Relaxed structures from a DFT study of TaN (P-6m2); WC-type structure, under a constant hydrostatic pressure of 4 GPa, in shear on (0001) along [1-100]

They can include metastable forms, forms that only their symmetry keeps from distorting, and reference structures, such as a clean host or a free molecule. Many lattices were held, and may come from another functional.

The crystal (TaN), relaxed in r2SCAN with the lattice free, under a hydrostatic pressure of 4 GPa:
{"group": "P-6m2", "cell": {"a": 2.925, "c": 2.876}, "sites": [["N", "1d", "1/3", "2/3", 0.5], ["Ta", "1a", 0, 0, 0]]}

The crystal (TaN), relaxed in r2SCAN with its shear strain held at 1.4% and its other strains free, under a hydrostatic pressure of 4 GPa:
{"group": "Cm", "cell": {"a": 5.066, "b": 2.925, "c": 2.876, "beta": 90.8}, "sites": [["N", "2a", 0.1666, 0.5, 0.5], ["Ta", "2a", 0, 0, 0]]}

The crystal (TaN), relaxed in r2SCAN with its shear strain held at 3.5% and its other strains free, under a hydrostatic pressure of 4 GPa:
{"group": "Cm", "cell": {"a": 5.068, "b": 2.925, "c": 2.879, "beta": 92.0}, "sites": [["N", "2a", 0.1664, 0.5, 0.5], ["Ta", "2a", 0.0002, 0, 0]]}

The crystal (TaN), relaxed in r2SCAN with its shear strain held at 7% and its other strains free, under a hydrostatic pressure of 4 GPa:
{"group": "Cm", "cell": {"a": 5.075, "b": 2.924, "c": 2.89, "beta": 93.99}, "sites": [["N", "2a", 0.1658, 0.5, 0.5002], ["Ta", "2a", 0.0009, 0, 0.9998]]}

The crystal (TaN), relaxed in r2SCAN with its shear strain held at 10.5% and its other strains free, under a hydrostatic pressure of 4 GPa:
{"group": "Cm", "cell": {"a": 5.09, "b": 2.921, "c": 2.906, "beta": 95.96}, "sites": [["N", "2a", 0.1642, 0.5, 0.5018], ["Ta", "2a", 0.0024, 0, 0.9982]]}

The crystal (TaN), relaxed in r2SCAN with its shear strain held at 14% and its other strains free, under a hydrostatic pressure of 4 GPa:
{"group": "Cm", "cell": {"a": 5.119, "b": 2.913, "c": 2.929, "beta": 97.9}, "sites": [["N", "2a", 0.3386, 0, 0.4947], ["Ta", "2a", 0.4948, 0.5, 0.0053]]}

The crystal (TaN), relaxed in r2SCAN with its shear strain held at 17.5% and its other strains free, under a hydrostatic pressure of 4 GPa:
{"group": "Cm", "cell": {"a": 5.166, "b": 2.9, "c": 2.955, "beta": 99.8}, "sites": [["N", "2a", 0.3428, 0, 0.4888], ["Ta", "2a", 0.4905, 0.5, 0.0112]]}

The crystal (TaN), relaxed in r2SCAN with its shear strain held at 21% and its other strains free, under a hydrostatic pressure of 4 GPa:
{"group": "Cm", "cell": {"a": 5.218, "b": 2.89, "c": 2.982, "beta": 101.68}, "sites": [["N", "2a", 0.3472, 0, 0.4829], ["Ta", "2a", 0.4861, 0.5, 0.0171]]}

The crystal (TaN), relaxed in r2SCAN with its shear strain held at 19.25% and its other strains free, under a hydrostatic pressure of 4 GPa:
{"group": "Cm", "cell": {"a": 5.192, "b": 2.896, "c": 2.968, "beta": 100.75}, "sites": [["N", "2a", 0.345, 0, 0.4859], ["Ta", "2a", 0.4884, 0.5, 0.0141]]}

The crystal (TaN), relaxed in r2SCAN with its shear strain held at 16.1% and its other strains free, under a hydrostatic pressure of 4 GPa:
{"group": "Cm", "cell": {"a": 5.145, "b": 2.906, "c": 2.944, "beta": 99.05}, "sites": [["N", "2a", 0.341, 0, 0.4914], ["Ta", "2a", 0.4923, 0.5, 0.0086]]}

The crystal (TaN), relaxed in PBEsol with the lattice free, under a hydrostatic pressure of 4 GPa:
{"group": "P-6m2", "cell": {"a": 2.914, "c": 2.863}, "sites": [["N", "1d", "1/3", "2/3", 0.5], ["Ta", "1a", 0, 0, 0]]}

The crystal (TaN), relaxed in PBEsol with its shear strain held at 1.4% and its other strains free, under a hydrostatic pressure of 4 GPa:
{"group": "Cm", "cell": {"a": 5.047, "b": 2.914, "c": 2.864, "beta": 90.8}, "sites": [["N", "2a", 0.1666, 0.5, 0.5], ["Ta", "2a", 0, 0, 0]]}

The crystal (TaN), relaxed in PBEsol with its shear strain held at 3.5% and its other strains free, under a hydrostatic pressure of 4 GPa:
{"group": "Cm", "cell": {"a": 5.049, "b": 2.914, "c": 2.866, "beta": 92.0}, "sites": [["N", "2a", 0.1664, 0.5, 0.5], ["Ta", "2a", 0.0002, 0, 0]]}

The crystal (TaN), relaxed in PBEsol with its shear strain held at 7% and its other strains free, under a hydrostatic pressure of 4 GPa:
{"group": "Cm", "cell": {"a": 5.056, "b": 2.913, "c": 2.877, "beta": 93.99}, "sites": [["N", "2a", 0.1657, 0.5, 0.5003], ["Ta", "2a", 0.001, 0, 0.9997]]}

The crystal (TaN), relaxed in PBEsol with its shear strain held at 10.5% and its other strains free, under a hydrostatic pressure of 4 GPa:
{"group": "Cm", "cell": {"a": 5.071, "b": 2.911, "c": 2.893, "beta": 95.96}, "sites": [["N", "2a", 0.1641, 0.5, 0.5019], ["Ta", "2a", 0.0025, 0, 0.9981]]}

The crystal (TaN), relaxed in PBEsol with its shear strain held at 14% and its other strains free, under a hydrostatic pressure of 4 GPa:
{"group": "Cm", "cell": {"a": 5.1, "b": 2.904, "c": 2.915, "beta": 97.9}, "sites": [["N", "2a", 0.3389, 0, 0.4944], ["Ta", "2a", 0.4944, 0.5, 0.0056]]}

The crystal (TaN), relaxed in PBEsol with its shear strain held at 17.5% and its other strains free, under a hydrostatic pressure of 4 GPa:
{"group": "Cm", "cell": {"a": 5.147, "b": 2.892, "c": 2.94, "beta": 99.81}, "sites": [["N", "2a", 0.3433, 0, 0.4883], ["Ta", "2a", 0.49, 0.5, 0.0117]]}

The crystal (TaN), relaxed in PBEsol with its shear strain held at 21% and its other strains free, under a hydrostatic pressure of 4 GPa:
{"group": "Cm", "cell": {"a": 5.2, "b": 2.881, "c": 2.966, "beta": 101.7}, "sites": [["N", "2a", 0.3477, 0, 0.4824], ["Ta", "2a", 0.4856, 0.5, 0.0176]]}

The crystal (TaN), relaxed in PBEsol with its shear strain held at 12.25% and its other strains free, under a hydrostatic pressure of 4 GPa:
{"group": "Cm", "cell": {"a": 5.083, "b": 2.908, "c": 2.904, "beta": 96.94}, "sites": [["N", "2a", 0.1628, 0.5, 0.5035], ["Ta", "2a", 0.0039, 0, 0.9965]]}

The crystal (TaN), relaxed in PBEsol with its shear strain held at 15.5% and its other strains free, under a hydrostatic pressure of 4 GPa:
{"group": "Cm", "cell": {"a": 5.118, "b": 2.899, "c": 2.925, "beta": 98.72}, "sites": [["N", "2a", 0.3407, 0, 0.4919], ["Ta", "2a", 0.4927, 0.5, 0.0081]]}

The crystal (TaN), relaxed in RPBE with the lattice free, under a hydrostatic pressure of 4 GPa:
{"group": "P-6m2", "cell": {"a": 2.951, "c": 2.902}, "sites": [["N", "1d", "1/3", "2/3", 0.5], ["Ta", "1a", 0, 0, 0]]}

The crystal (TaN), relaxed in RPBE with its shear strain held at 1.4% and its other strains free, under a hydrostatic pressure of 4 GPa:
{"group": "Cm", "cell": {"a": 5.112, "b": 2.951, "c": 2.903, "beta": 90.8}, "sites": [["N", "2a", 0.1666, 0.5, 0.5], ["Ta", "2a", 0, 0, 0]]}

The crystal (TaN), relaxed in RPBE with its shear strain held at 3.5% and its other strains free, under a hydrostatic pressure of 4 GPa:
{"group": "Cm", "cell": {"a": 5.114, "b": 2.951, "c": 2.906, "beta": 92.0}, "sites": [["N", "2a", 0.1664, 0.5, 0.5], ["Ta", "2a", 0.0002, 0, 0]]}

The crystal (TaN), relaxed in RPBE with its shear strain held at 7% and its other strains free, under a hydrostatic pressure of 4 GPa:
{"group": "Cm", "cell": {"a": 5.122, "b": 2.951, "c": 2.917, "beta": 93.99}, "sites": [["N", "2a", 0.1658, 0.5, 0.5002], ["Ta", "2a", 0.0009, 0, 0.9998]]}

The crystal (TaN), relaxed in RPBE with its shear strain held at 10.5% and its other strains free, under a hydrostatic pressure of 4 GPa:
{"group": "Cm", "cell": {"a": 5.139, "b": 2.948, "c": 2.933, "beta": 95.96}, "sites": [["N", "2a", 0.1641, 0.5, 0.502], ["Ta", "2a", 0.0025, 0, 0.998]]}

The crystal (TaN), relaxed in RPBE with its shear strain held at 14% and its other strains free, under a hydrostatic pressure of 4 GPa:
{"group": "Cm", "cell": {"a": 5.172, "b": 2.939, "c": 2.955, "beta": 97.9}, "sites": [["N", "2a", 0.3389, 0, 0.4941], ["Ta", "2a", 0.4944, 0.5, 0.0059]]}

The crystal (TaN), relaxed in RPBE with its shear strain held at 17.5% and its other strains free, under a hydrostatic pressure of 4 GPa:
{"group": "Cm", "cell": {"a": 5.223, "b": 2.926, "c": 2.981, "beta": 99.81}, "sites": [["N", "2a", 0.3433, 0, 0.4878], ["Ta", "2a", 0.49, 0.5, 0.0122]]}

The crystal (TaN), relaxed in RPBE with its shear strain held at 21% and its other strains free, under a hydrostatic pressure of 4 GPa:
{"group": "Cm", "cell": {"a": 5.278, "b": 2.916, "c": 3.008, "beta": 101.69}, "sites": [["N", "2a", 0.3477, 0, 0.4819], ["Ta", "2a", 0.4857, 0.5, 0.0181]]}

The crystal (TaN), relaxed in RPBE with its shear strain held at 12.25% and its other strains free, under a hydrostatic pressure of 4 GPa:
{"group": "Cm", "cell": {"a": 5.153, "b": 2.944, "c": 2.944, "beta": 96.94}, "sites": [["N", "2a", 0.1628, 0.5, 0.5036], ["Ta", "2a", 0.0039, 0, 0.9964]]}

The crystal (TaN), relaxed in RPBE with its shear strain held at 15.4% and its other strains free, under a hydrostatic pressure of 4 GPa:
{"group": "Cm", "cell": {"a": 5.19, "b": 2.934, "c": 2.966, "beta": 98.67}, "sites": [["N", "2a", 0.3406, 0, 0.4917], ["Ta", "2a", 0.4928, 0.5, 0.0083]]}
